Relaxed structures from a DFT study of these cases:
- RuO4 adsorbed on a full inhibitor layer of butanoic acid (bound by nPrCOOH + NH2* → C4H7O2* + NH3; 4.3 per nm²) on amorphous Si3N4 with 4.3 NH2 and 4.3 NH per nm²
- the reaction [C4H6O2]H* + RuO4 → [C4H6O2]ORuO2(OH)* at a full inhibitor layer of butanoic acid (bound by nPrCOOH + NH2* → C4H7O2* + NH3; 4.3 per nm²) on amorphous Si3N4 with 4.3 NH2 and 4.3 NH per nm²
- the reaction RuO4 → RuO4* (in which the surface's Si-N bond parts) at a full inhibitor layer of butanoic acid (bound by nPrCOOH + NH2* → C4H7O2* + NH3; 4.3 per nm²) on amorphous Si3N4 with 4.3 NH2 and 4.3 NH per nm²
- RuO4 adsorbed on a full inhibitor layer of butanoic acid (bound by nPrCOOH + NH2* → C4H7O2* + NH3; 4.3 per nm²), less one molecule per cell, on amorphous Si3N4 with 4.3 NH2 and 4.3 NH per nm²
- the reaction [C4H6O2]H* + RuO4 → [C4H6O2]ORuO2(OH)* at a full inhibitor layer of butanoic acid (bound by nPrCOOH + NH2* → C4H7O2* + NH3; 4.3 per nm²), less one molecule per cell, on amorphous Si3N4 with 4.3 NH2 and 4.3 NH per nm²
- the reaction RuO4 → RuO4* (in which the surface's Si-N bond parts) at a full inhibitor layer of butanoic acid (bound by nPrCOOH + NH2* → C4H7O2* + NH3; 4.3 per nm²), less one molecule per cell, on amorphous Si3N4 with 4.3 NH2 and 4.3 NH per nm²

They can include metastable forms and reference structures, such as a clean host or a free molecule. Learned potentials proposed many of the starting structures, and made any amorphous part.

A slab (C16H48N42O12RuSi31), relaxed in r2SCAN+rVV10 with the first 39 atoms held:
150
Lattice="10.7284 0 0 0.5929 10.8538 0 0 0 27.5" pbc="T T F"
H 2.188 4.547 6
H 5.754 2.33 6.18
H 10.494 4.261 6.169
H 3.997 7.335 6.398
H 6.981 8.052 6.417
H 3.483 2.948 6.589
H 6.258 10.457 6.727
H 5.228 4.859 6.786
Si 1.007 4.577 6.898
H 1.956 8.568 7.009
H 10.335 1.802 7.178
N 3.734 6.919 7.282
Si 5.192 1.868 7.478
N 3.711 2.662 7.536
N 8.811 6.255 7.483
H 2.967 10.382 7.474
N 5.474 0.144 7.553
H 8.732 0.884 7.605
H 11.187 8.916 7.608
N 0.959 6.191 7.706
Si 7.428 7.49 7.714
N 8.138 0.096 7.828
Si 4.791 5.75 7.882
Si 2.231 7.385 7.867
N 10.335 8.554 8.019
N 1.193 3.546 8.275
Si 10.277 6.88 8.401
N 3.258 10.443 8.433
Si 10.619 2.415 8.501
N 6.178 6.616 8.522
Si 6.697 0.455 8.707
N 6.376 2.136 8.839
Si 2.889 3.427 8.774
Si 9.291 9.658 8.783
Si 8.696 4.95 8.914
N 7.897 8.588 8.904
N 9.094 3.269 8.985
N 3.942 4.813 9.137
N 2.371 7.853 9.543
Si 2.266 0.798 9.613
N 0.547 1.14 9.555
Si 3.476 9.259 9.635
Si 7.489 3.034 9.836
N 9.799 5.962 9.786
N 7.266 4.743 9.877
N 3.086 2.264 9.994
N 4.978 8.643 10.025
Si 6.639 8.921 10.04
Si 6.419 6.199 10.221
N 7.108 10.532 10.341
N 9.649 10.532 10.3
Si 3.928 5.087 10.829
N 3.421 10.56 10.809
Si 10.525 0.272 10.89
Si 1.96 7.071 11.107
N 7.025 7.594 11.099
N 5.002 6.291 11.23
N 2.297 5.341 11.266
N 7.756 2.473 11.463
Si 10.029 5.754 11.452
Si 8.439 10.327 11.499
Si 3.666 2.454 11.615
N 4.663 3.794 11.633
Si 4.699 7.938 11.642
N 0.964 9.69 11.611
N 11.105 7.061 11.749
N 10.524 4.118 11.818
N 3.029 7.999 12.145
N 4.745 1.256 12.182
N 10.475 1.376 12.247
Si 9.412 2.785 12.296
Si 1.445 4.239 12.324
N 8.967 8.853 12.326
Si 4.373 10.707 12.266
Si 10.64 8.577 12.434
Si 6.446 1.719 12.494
N 8.687 5.996 12.479
Si 7.947 7.499 12.506
N 2.217 2.701 12.559
H 4.89 4.11 12.574
N 5.263 9.278 12.614
Si 2.133 9.37 12.849
N 7.405 0.376 12.879
Si 1.261 1.397 13.184
H 8.605 5.332 13.249
N 2.932 10.849 13.314
H 5.587 9.144 13.563
H 7.874 10.705 13.733
O 6.238 2.703 13.848
N 9.012 3.296 13.886
O 1.345 4.948 13.862
O 7.081 7.646 13.947
N 0.855 8.825 13.876
O 3.567 5.188 14.046
H 8.407 2.715 14.449
H 9.839 3.532 14.423
C 2.454 5.353 14.499
H 0.897 8.16 14.633
O 0.695 1.695 14.709
C 5.736 2.157 14.986
O 5.623 0.959 15.13
C 7.789 7.819 15.095
O 8.963 7.54 15.17
H 3.421 7.734 15.389
H 4.415 3.631 15.601
C 2.188 6.025 15.812
H 1.198 6.489 15.791
H 6.381 9.239 15.794
C 1.388 1.776 15.872
C 5.342 3.191 15.985
H 6.072 4.006 15.952
O 2.251 2.596 16.056
C 3.289 7.004 16.197
C 6.956 8.398 16.201
H 4.233 6.456 16.26
H 9.382 9.82 16.318
H 1.775 10.632 16.402
H 6.22 7.632 16.469
O 10.309 4.632 16.576
H 2.109 5.221 16.554
H 7.45 0.04 16.754
O 7.659 5.376 16.849
C 0.921 0.744 16.855
H 10.554 0.763 16.859
O 8.357 2.714 16.855
C 8.652 10.053 17.096
H 4.418 1.823 17.332
Ru 8.841 4.267 17.324
C 5.129 2.649 17.387
C 7.775 8.844 17.404
C 2.991 7.716 17.507
H 2.042 8.258 17.453
H 8.39 8.007 17.746
H 6.065 2.229 17.768
H 3.772 8.438 17.756
H 3.64 4.097 17.974
H 9.198 10.376 17.985
H 2.584 0.984 18.185
H 7.084 9.085 18.216
C 1.496 0.899 18.253
C 4.607 3.727 18.325
H 2.915 7.004 18.333
H 1.117 3.026 18.43
H 5.293 4.578 18.377
H 1.879 10.841 18.819
C 0.924 2.105 18.985
O 9.026 4.327 18.998
H 10.571 2.004 19.113
H 4.471 3.345 19.339
H 1.363 2.218 19.977

A slab (C16H48N42O12RuSi31), relaxed in r2SCAN+rVV10 with the first 39 atoms held:
150
Lattice="10.7284 0 0 0.5929 10.8538 0 0 0 27.5" pbc="T T F"
H 2.188 4.547 6
H 5.754 2.33 6.18
H 10.494 4.261 6.169
H 3.997 7.335 6.398
H 6.981 8.052 6.417
H 3.483 2.948 6.589
H 6.258 10.457 6.727
H 5.228 4.859 6.786
Si 1.007 4.577 6.898
H 1.956 8.568 7.009
H 10.335 1.802 7.178
N 3.734 6.919 7.282
Si 5.192 1.868 7.478
N 3.711 2.662 7.536
N 8.811 6.255 7.483
H 2.967 10.382 7.474
N 5.474 0.144 7.553
H 8.732 0.884 7.605
H 11.187 8.916 7.608
N 0.959 6.191 7.706
Si 7.428 7.49 7.714
N 8.138 0.096 7.828
Si 4.791 5.75 7.882
Si 2.231 7.385 7.867
N 10.335 8.554 8.019
N 1.193 3.546 8.275
Si 10.277 6.88 8.401
N 3.258 10.443 8.433
Si 10.619 2.415 8.501
N 6.178 6.616 8.522
Si 6.697 0.455 8.707
N 6.376 2.136 8.839
Si 2.889 3.427 8.774
Si 9.291 9.658 8.783
Si 8.696 4.95 8.914
N 7.897 8.588 8.904
N 9.094 3.269 8.985
N 3.942 4.813 9.137
N 2.371 7.853 9.543
Si 2.263 0.798 9.614
N 0.542 1.139 9.56
Si 3.477 9.26 9.636
Si 7.492 3.032 9.835
N 9.799 5.961 9.785
N 7.268 4.741 9.881
N 3.088 2.263 9.991
N 4.978 8.643 10.025
Si 6.638 8.921 10.039
Si 6.42 6.197 10.219
N 7.108 10.531 10.344
N 9.648 10.52 10.311
Si 3.929 5.089 10.829
N 3.415 10.561 10.81
Si 10.524 0.269 10.899
Si 1.959 7.069 11.106
N 7.033 7.591 11.093
N 5.005 6.29 11.231
N 2.296 5.341 11.264
N 7.763 2.458 11.455
Si 10.027 5.749 11.451
Si 8.434 10.327 11.512
Si 3.663 2.454 11.615
N 4.659 3.794 11.633
Si 4.695 7.937 11.639
N 0.958 9.688 11.628
N 11.102 7.057 11.746
N 10.522 4.115 11.815
N 3.027 7.997 12.145
N 4.741 1.257 12.189
N 10.477 1.369 12.262
Si 9.415 2.781 12.3
Si 1.443 4.237 12.318
Si 4.369 10.706 12.265
Si 10.639 8.568 12.439
N 8.962 8.851 12.361
Si 6.441 1.727 12.488
N 2.211 2.699 12.548
N 8.692 5.996 12.486
Si 7.939 7.492 12.506
H 4.895 4.111 12.571
N 5.263 9.277 12.61
N 7.39 0.38 12.891
Si 2.133 9.361 12.857
Si 1.269 1.396 13.192
H 8.604 5.33 13.254
N 2.932 10.841 13.318
H 5.566 9.135 13.564
H 7.847 10.699 13.737
O 6.259 2.767 13.8
N 9.014 3.298 13.881
O 1.344 4.928 13.866
O 7.05 7.634 13.933
N 0.861 8.791 13.886
O 3.558 5.253 14.064
H 9.806 3.616 14.425
H 8.415 2.735 14.463
C 2.442 5.318 14.534
H 0.94 8.091 14.61
O 0.729 1.688 14.74
C 5.829 2.312 15.002
C 7.678 7.705 15.131
O 5.63 1.136 15.214
O 8.738 7.159 15.336
H 4.875 4.066 15.555
H 6.382 9.325 15.612
O 2.504 2.667 15.72
C 1.493 2.014 15.809
H 6.574 4.044 15.941
C 2.14 5.822 15.915
H 1.202 6.388 15.898
C 5.662 3.433 15.979
H 3.458 7.522 15.954
H 9.571 9.534 15.981
H 7.829 0.023 16.082
C 6.924 8.531 16.136
H 3.33 0.112 16.245
H 1.489 10.274 16.257
O 9.912 4.523 16.475
H 1.931 4.925 16.51
H 4.199 6.021 16.462
C 3.281 6.611 16.54
H 6.163 7.873 16.574
C 8.884 10.062 16.646
C 0.958 1.415 17.074
H 10.599 1.52 17.089
C 3.444 10.563 17.14
C 1.935 10.776 17.122
C 7.821 9.129 17.215
H 3.681 9.499 17.197
H 4.463 2.329 17.352
C 5.327 2.994 17.395
H 9.477 10.507 17.447
H 6.809 1.421 17.561
O 7.754 5.751 17.739
Ru 9.407 5.416 17.816
H 8.298 8.325 17.781
H 1.392 1.948 17.922
O 10.285 6.851 17.93
H 7.182 9.673 17.916
H 3.307 0.198 18.006
H 5.018 3.878 17.961
C 2.998 6.955 17.995
H 1.478 10.338 18.014
C 6.487 2.309 18.106
H 2.114 7.59 18.089
H 7.346 2.98 18.2
H 3.84 7.478 18.455
H 2.815 6.047 18.577
H 6.205 1.998 19.115
O 9.703 4.494 19.195

A slab (C16H48N42O8Si31), relaxed in r2SCAN+rVV10 with the first 39 atoms held:
145
Lattice="10.7284 0 0 0.5929 10.8538 0 0 0 27.5" pbc="T T F"
H 2.188 4.547 6
H 5.754 2.33 6.18
H 10.494 4.261 6.169
H 3.997 7.335 6.398
H 6.981 8.052 6.417
H 3.483 2.948 6.589
H 6.258 10.457 6.727
H 5.228 4.859 6.786
Si 1.007 4.577 6.898
H 1.956 8.568 7.009
H 10.335 1.802 7.178
N 3.734 6.919 7.282
Si 5.192 1.868 7.478
N 3.711 2.662 7.536
N 8.811 6.255 7.483
H 2.967 10.382 7.474
N 5.474 0.144 7.553
H 8.732 0.884 7.605
H 11.187 8.916 7.608
N 0.959 6.191 7.706
Si 7.428 7.49 7.714
N 8.138 0.096 7.828
Si 4.791 5.75 7.882
Si 2.231 7.385 7.867
N 10.335 8.554 8.019
N 1.193 3.546 8.275
Si 10.277 6.88 8.401
N 3.258 10.443 8.433
Si 10.619 2.415 8.501
N 6.178 6.616 8.522
Si 6.697 0.455 8.707
N 6.376 2.136 8.839
Si 2.889 3.427 8.774
Si 9.291 9.658 8.783
Si 8.696 4.95 8.914
N 7.897 8.588 8.904
N 9.094 3.269 8.985
N 3.942 4.813 9.137
N 2.371 7.853 9.543
Si 2.266 0.798 9.614
N 0.547 1.143 9.559
Si 3.477 9.263 9.637
Si 7.492 3.034 9.834
N 9.802 5.959 9.784
N 7.268 4.74 9.88
N 3.087 2.265 9.995
N 4.975 8.644 10.028
Si 6.634 8.92 10.035
Si 6.418 6.197 10.215
N 7.106 10.531 10.339
N 9.649 10.535 10.301
Si 3.931 5.086 10.83
N 3.412 10.563 10.812
Si 10.527 0.271 10.892
Si 1.961 7.07 11.107
N 7.025 7.592 11.092
N 5.005 6.288 11.234
N 2.301 5.34 11.277
Si 10.029 5.749 11.447
N 7.759 2.468 11.462
Si 8.436 10.327 11.495
Si 3.665 2.45 11.616
N 4.657 3.794 11.645
Si 4.697 7.938 11.636
N 0.962 9.687 11.61
N 10.525 4.114 11.818
N 11.104 7.055 11.75
N 3.028 7.996 12.146
N 4.743 1.252 12.186
N 10.478 1.371 12.257
Si 9.414 2.782 12.299
Si 1.445 4.233 12.322
N 8.964 8.851 12.324
Si 4.37 10.701 12.265
Si 10.636 8.574 12.425
Si 6.443 1.716 12.487
N 8.681 5.988 12.467
Si 7.947 7.494 12.492
N 2.217 2.697 12.558
H 4.886 4.111 12.585
N 5.265 9.273 12.618
Si 2.129 9.363 12.85
N 7.405 0.375 12.88
Si 1.269 1.389 13.185
H 8.61 5.334 13.244
N 2.932 10.839 13.32
H 5.555 9.138 13.577
H 7.845 10.686 13.718
O 6.246 2.71 13.839
N 9.016 3.298 13.89
O 1.333 4.903 13.881
O 7.094 7.634 13.948
N 0.845 8.812 13.872
O 3.54 5.209 14.174
H 9.833 3.558 14.43
H 8.41 2.721 14.452
C 2.406 5.269 14.597
H 0.899 8.118 14.601
O 0.716 1.679 14.729
C 5.831 2.169 15.008
H 3.595 7.87 15.048
O 8.99 7.429 15.137
C 7.822 7.737 15.086
O 5.69 0.975 15.161
H 4.699 3.752 15.749
C 1.474 1.713 15.849
O 2.533 2.286 15.913
H 1.087 6.26 15.946
H 6.413 9.11 15.877
H 6.415 3.936 16.009
C 2.04 5.721 15.987
C 5.598 3.207 16.061
C 3.307 7.923 16.102
C 7.024 8.275 16.24
H 2.382 8.502 16.173
H 9.41 9.755 16.249
H 1.832 4.794 16.535
H 6.317 7.488 16.526
H 4.072 5.975 16.61
H 4.079 8.483 16.633
H 1.327 10.774 16.607
C 3.13 6.526 16.683
H 8.073 10.78 16.795
C 0.813 0.954 16.965
H 10.505 1.303 17.035
C 8.725 9.949 17.078
H 4.64 1.873 17.419
C 7.896 8.712 17.409
C 5.432 2.623 17.454
H 6.35 2.099 17.742
H 2.885 6.595 17.747
H 8.552 7.885 17.694
H 9.322 10.262 17.938
H 2.58 0.763 18.158
H 4.15 4.182 18.235
C 1.532 1.041 18.301
H 1.92 3.171 18.291
H 7.247 8.919 18.265
C 5.095 3.694 18.481
H 5.866 4.47 18.519
C 1.444 2.426 18.931
H 1.096 0.299 18.977
H 0.402 2.721 19.081
H 5 3.27 19.483
H 1.943 2.455 19.901

A slab (C16H48N42O8Si31), relaxed in r2SCAN+rVV10 with the first 39 atoms held:
145
Lattice="10.7284 0 0 0.5929 10.8538 0 0 0 27.5" pbc="T T F"
H 2.188 4.547 6
H 5.754 2.33 6.18
H 10.494 4.261 6.169
H 3.997 7.335 6.398
H 6.981 8.052 6.417
H 3.483 2.948 6.589
H 6.258 10.457 6.727
H 5.228 4.859 6.786
Si 1.007 4.577 6.898
H 1.956 8.568 7.009
H 10.335 1.802 7.178
N 3.734 6.919 7.282
Si 5.192 1.868 7.478
N 3.711 2.662 7.536
N 8.811 6.255 7.483
H 2.967 10.382 7.474
N 5.474 0.144 7.553
H 8.732 0.884 7.605
H 11.187 8.916 7.608
N 0.959 6.191 7.706
Si 7.428 7.49 7.714
N 8.138 0.096 7.828
Si 4.791 5.75 7.882
Si 2.231 7.385 7.867
N 10.335 8.554 8.019
N 1.193 3.546 8.275
Si 10.277 6.88 8.401
N 3.258 10.443 8.433
Si 10.619 2.415 8.501
N 6.178 6.616 8.522
Si 6.697 0.455 8.707
N 6.376 2.136 8.839
Si 2.889 3.427 8.774
Si 9.291 9.658 8.783
Si 8.696 4.95 8.914
N 7.897 8.588 8.904
N 9.094 3.269 8.985
N 3.942 4.813 9.137
N 2.371 7.853 9.543
Si 2.259 0.795 9.615
N 0.537 1.139 9.56
Si 3.48 9.262 9.639
Si 7.49 3.033 9.839
N 9.806 5.956 9.784
N 7.274 4.743 9.89
N 3.079 2.263 9.991
N 4.977 8.643 10.029
Si 6.635 8.922 10.033
Si 6.416 6.199 10.213
N 7.107 10.531 10.339
N 9.643 10.517 10.317
Si 3.934 5.089 10.829
N 3.405 10.56 10.815
Si 10.516 0.276 10.898
Si 1.972 7.074 11.103
N 7.028 7.59 11.087
N 5.006 6.291 11.235
N 2.306 5.346 11.278
Si 10.047 5.753 11.447
N 7.76 2.466 11.468
Si 8.424 10.328 11.516
Si 3.667 2.452 11.605
N 4.664 3.792 11.628
Si 4.713 7.943 11.644
N 0.952 9.7 11.632
N 11.113 7.067 11.734
N 10.536 4.118 11.825
N 3.035 8.003 12.143
N 4.74 1.254 12.164
N 10.472 1.38 12.259
Si 9.41 2.788 12.301
Si 1.456 4.238 12.328
Si 4.368 10.708 12.265
Si 10.635 8.571 12.428
N 8.951 8.845 12.368
Si 6.436 1.711 12.493
N 8.741 6.021 12.508
Si 7.931 7.488 12.5
N 2.223 2.7 12.556
H 4.899 4.101 12.568
N 5.267 9.284 12.619
Si 2.134 9.364 12.85
N 7.377 0.365 12.898
Si 1.266 1.399 13.183
H 8.551 5.283 13.186
N 2.923 10.845 13.322
H 5.664 9.246 13.55
H 7.776 10.643 13.714
O 6.245 2.723 13.83
N 8.996 3.314 13.884
O 1.373 4.936 13.881
O 7.037 7.385 13.913
N 0.86 8.774 13.88
O 3.599 5.125 14.131
H 8.294 2.803 14.398
H 9.809 3.467 14.468
H 0.986 8.023 14.543
C 2.477 5.266 14.567
O 0.747 1.749 14.718
H 3.963 7.663 14.809
C 5.705 2.212 14.973
O 5.359 1.061 15.069
C 7.156 8.057 15.075
O 7.233 9.262 15.125
H 9.062 6.211 15.618
C 1.522 1.669 15.836
H 4.781 3.893 15.778
C 3.67 7.869 15.841
H 2.82 8.556 15.819
C 2.173 5.804 15.939
H 1.257 6.4 15.889
H 6.511 3.867 16.016
H 1.554 10.503 16.039
O 2.363 2.491 16.091
C 5.614 3.238 16.059
H 6.597 6.274 16.083
H 9.695 8.602 16.062
C 7.22 7.15 16.267
H 4.491 8.398 16.329
H 1.922 4.922 16.54
C 8.681 6.722 16.51
H 4.206 5.929 16.594
C 3.326 6.576 16.569
C 1.136 0.506 16.7
C 9.583 7.892 16.884
H 0.146 0.743 17.115
H 6.848 7.691 17.138
H 10.579 7.543 17.164
H 8.677 5.98 17.313
H 3.686 10.79 17.338
H 4.552 1.953 17.384
C 5.4 2.635 17.437
H 3.07 6.79 17.611
H 6.273 2.033 17.708
H 9.175 8.44 17.737
C 2.134 0.19 17.799
H 2.067 8.999 18.096
H 4.215 4.238 18.276
H 2.31 1.087 18.398
C 5.143 3.703 18.49
H 5.951 4.442 18.521
C 2.244 9.903 18.684
H 1.304 10.159 19.18
H 5.055 3.268 19.487
H 2.975 9.66 19.457
